Relaxed structures: Fm-3m TbN(100) on F-43m InP(110)

6 cells of TbN(100) on 3 of InP(110), with [011] along [1-1-2]; the film is strained by +3.7% and −2.2% in the plane and −0.2% along its normal. The learned potential PET-MAD placed the film on the substrate, for up to three pairs of terminations. DFT then relaxed up to 6 Å on each side of the interface, with the rest of the substrate held and the rest of the film rigid, and the same atoms of each slab alone.

The interface (33 In, 54 N, 33 P and 54 Tb atoms), relaxed in r2SCAN+rVV10:
174
Lattice="4.162 5.886 0 -8.3241 5.886 0 0 0 57.6" pbc="T T F"
P -2.083 4.235 7.247
P 2.079 4.235 7.247
P -2.083 10.121 7.247
In -4.165 5.468 7.908
In -0.003 5.468 7.908
In -4.165 11.354 7.908
In -2.078 2.93 9.467
In -6.24 8.816 9.467
In -2.078 8.816 9.467
P 0.002 1.466 9.567
P -4.16 7.352 9.567
P 0.002 7.352 9.567
P -2.08 4.383 11.601
P 2.082 4.383 11.601
P -2.08 10.269 11.601
In -4.16 5.865 11.661
In 0.002 5.865 11.661
In -4.16 11.752 11.661
P 0 1.472 13.707
In -2.081 2.943 13.707
In 2.081 2.943 13.707
P -4.162 7.357 13.707
P 0 7.357 13.707
In -2.081 8.829 13.707
In 0 0 15.788
P -6.243 4.414 15.788
P -2.081 4.415 15.788
P 2.081 4.415 15.788
In -4.162 5.886 15.788
In 0 5.886 15.788
P 0 1.472 17.869
In -2.081 2.943 17.869
In 2.081 2.943 17.869
P -4.162 7.357 17.869
P 0 7.357 17.869
In -2.081 8.829 17.869
In 0 0 19.95
P -6.243 4.414 19.95
P -2.081 4.415 19.95
P 2.081 4.415 19.95
In -4.162 5.886 19.95
In 0 5.886 19.95
P 0 1.472 22.031
In -2.081 2.943 22.031
In 2.081 2.943 22.031
P -4.162 7.357 22.031
P 0 7.357 22.031
In -2.081 8.829 22.031
P 2.078 4.412 24.088
P -2.068 4.471 24.073
P -2.082 10.27 24.117
In -4.16 11.75 24.075
In -4.18 5.902 24.163
In 0.031 5.927 24.162
P -0.056 1.521 26.125
In 2.063 2.919 26.139
In -2.104 8.711 26.14
In -2.085 3.106 26.202
P -4.209 7.297 26.32
P 0.073 7.395 26.285
In -4.133 11.419 27.774
P -2.084 10.091 28.238
P 2.121 4.213 28.294
P -1.98 4.398 28.356
In -4.179 5.633 28.377
In 0.209 5.92 28.388
N 0.488 6.441 30.646
Tb -3.943 2.969 30.813
N -4.276 5.562 30.809
Tb 0.769 3.783 30.885
Tb -6.754 4.976 30.928
Tb -1.915 5.985 30.92
Tb -4.624 8.019 30.901
Tb -1.181 0.972 30.964
N -7.138 7.358 31.009
N -1.485 3.279 31.116
N -2.226 8.266 31.058
N -4.836 10.38 31.099
N -3.971 2.982 33.231
N -1.247 0.964 33.326
Tb -1.575 3.464 33.333
N 0.89 3.978 33.293
N -6.668 4.958 33.348
Tb -4.321 5.45 33.302
N -1.867 5.909 33.3
Tb 0.527 6.386 33.336
Tb -7.077 7.385 33.34
N -4.683 7.871 33.29
Tb -2.214 8.408 33.318
Tb -5.036 10.331 33.341
Tb -1.193 1.011 35.769
Tb -3.967 2.973 35.769
N -1.54 3.464 35.769
Tb 0.888 3.954 35.769
Tb -6.742 4.935 35.769
N -4.314 5.426 35.769
Tb -1.886 5.916 35.769
N 0.542 6.407 35.769
N -7.089 7.388 35.769
Tb -4.661 7.878 35.769
N -2.233 8.369 35.769
N -5.008 10.331 35.769
N -1.193 1.011 38.222
N -3.967 2.973 38.222
Tb -1.54 3.464 38.222
N 0.888 3.954 38.222
N -6.742 4.935 38.222
Tb -4.314 5.426 38.222
N -1.886 5.916 38.222
Tb 0.542 6.407 38.222
Tb -7.089 7.388 38.222
N -4.661 7.878 38.222
Tb -2.233 8.369 38.222
Tb -5.008 10.331 38.222
Tb -1.193 1.011 40.674
Tb -3.967 2.973 40.674
N -1.54 3.464 40.674
Tb 0.888 3.954 40.674
Tb -6.742 4.935 40.674
N -4.314 5.426 40.674
Tb -1.886 5.916 40.674
N 0.542 6.407 40.674
N -7.089 7.388 40.674
Tb -4.661 7.878 40.674
N -2.233 8.369 40.674
N -5.008 10.331 40.674
N -1.193 1.011 43.127
N -3.967 2.973 43.127
Tb -1.54 3.464 43.127
N 0.888 3.954 43.127
N -6.742 4.935 43.127
Tb -4.314 5.426 43.127
N -1.886 5.916 43.127
Tb 0.542 6.407 43.127
Tb -7.089 7.388 43.127
N -4.661 7.878 43.127
Tb -2.233 8.369 43.127
Tb -5.008 10.331 43.127
Tb -1.193 1.011 45.579
Tb -3.967 2.973 45.579
N -1.54 3.464 45.579
Tb 0.888 3.954 45.579
Tb -6.742 4.935 45.579
N -4.314 5.426 45.579
Tb -1.886 5.916 45.579
N 0.542 6.407 45.579
N -7.089 7.388 45.579
Tb -4.661 7.878 45.579
N -2.233 8.369 45.579
N -5.008 10.331 45.579
N -1.197 1.011 48.028
N -3.971 2.973 48.028
Tb -1.536 3.464 48.013
N 0.884 3.954 48.028
N -6.746 4.935 48.028
Tb -4.31 5.426 48.013
N -1.89 5.917 48.028
Tb 0.545 6.407 48.013
Tb -7.085 7.388 48.013
N -4.665 7.878 48.028
Tb -2.229 8.369 48.013
Tb -5.004 10.331 48.013
N -1.542 3.462 50.34
N -4.316 5.424 50.34
N 0.539 6.405 50.34
N -7.091 7.386 50.34
N -2.235 8.367 50.34
N -5.01 10.329 50.34
Tb -1.192 1.009 50.37
Tb -3.967 2.971 50.37
Tb 0.889 3.952 50.37
Tb -6.742 4.933 50.37
Tb -1.886 5.914 50.37
Tb -4.661 7.876 50.37

The strained slab of Fm-3m TbN(100) alone (54 N and 54 Tb atoms), relaxed in r2SCAN+rVV10:
108
Lattice="4.162 5.886 0 -8.3241 5.886 0 0 0 33.6" pbc="T T F"
Tb -1.183 1.006 7.068
Tb -3.958 2.968 7.068
N -1.534 3.463 7.119
Tb 0.897 3.95 7.068
Tb -6.732 4.931 7.068
N -4.309 5.424 7.119
Tb -1.878 5.912 7.068
N 0.547 6.405 7.119
N -7.083 7.386 7.119
Tb -4.652 7.875 7.068
N -2.228 8.367 7.119
N -5.002 10.329 7.119
N -1.184 1.008 9.421
N -3.959 2.97 9.421
Tb -1.53 3.459 9.447
N 0.896 3.951 9.421
N -6.733 4.932 9.421
Tb -4.305 5.421 9.447
N -1.878 5.913 9.421
Tb 0.551 6.402 9.447
Tb -7.079 7.383 9.447
N -4.653 7.876 9.421
Tb -2.223 8.364 9.447
Tb -4.999 10.326 9.447
Tb -1.184 1.008 11.897
Tb -3.958 2.97 11.897
N -1.531 3.46 11.897
Tb 0.897 3.951 11.897
Tb -6.733 4.932 11.897
N -4.305 5.422 11.897
Tb -1.877 5.913 11.897
N 0.55 6.403 11.897
N -7.08 7.384 11.897
Tb -4.652 7.875 11.897
N -2.224 8.365 11.897
N -4.999 10.327 11.897
N -1.184 1.008 14.349
N -3.958 2.97 14.349
Tb -1.531 3.46 14.349
N 0.897 3.951 14.349
N -6.733 4.932 14.349
Tb -4.305 5.422 14.349
N -1.877 5.913 14.349
Tb 0.55 6.403 14.349
Tb -7.08 7.384 14.349
N -4.652 7.875 14.349
Tb -2.224 8.365 14.349
Tb -4.999 10.327 14.349
Tb -1.184 1.008 16.802
Tb -3.958 2.97 16.802
N -1.531 3.46 16.802
Tb 0.897 3.951 16.802
Tb -6.733 4.932 16.802
N -4.305 5.422 16.802
Tb -1.877 5.913 16.802
N 0.55 6.403 16.802
N -7.08 7.384 16.802
Tb -4.652 7.875 16.802
N -2.224 8.365 16.802
N -4.999 10.327 16.802
N -1.184 1.008 19.254
N -3.958 2.97 19.254
Tb -1.531 3.46 19.254
N 0.897 3.951 19.254
N -6.733 4.932 19.254
Tb -4.305 5.422 19.254
N -1.877 5.913 19.254
Tb 0.55 6.403 19.254
Tb -7.08 7.384 19.254
N -4.652 7.875 19.254
Tb -2.224 8.365 19.254
Tb -4.999 10.327 19.254
Tb -1.184 1.008 21.706
Tb -3.958 2.97 21.706
N -1.531 3.46 21.706
Tb 0.897 3.951 21.706
Tb -6.733 4.932 21.706
N -4.305 5.422 21.706
Tb -1.877 5.913 21.706
N 0.55 6.403 21.706
N -7.08 7.384 21.706
Tb -4.652 7.875 21.706
N -2.224 8.365 21.706
N -4.999 10.327 21.706
Tb -1.527 3.46 24.14
Tb -4.301 5.423 24.14
Tb 0.554 6.404 24.14
Tb -7.076 7.385 24.14
Tb -2.22 8.366 24.14
Tb -4.995 10.328 24.14
N -1.188 1.008 24.155
N -3.962 2.97 24.155
N 0.893 3.951 24.155
N -6.737 4.932 24.155
N -1.881 5.913 24.155
N -4.656 7.875 24.155
Tb -1.184 1.005 26.497
Tb -3.958 2.967 26.497
N -1.533 3.459 26.467
Tb 0.898 3.948 26.497
Tb -6.733 4.929 26.497
N -4.307 5.42 26.467
Tb -1.877 5.91 26.497
N 0.548 6.402 26.467
N -7.082 7.383 26.467
Tb -4.652 7.872 26.497
N -2.226 8.364 26.467
N -5.001 10.325 26.467
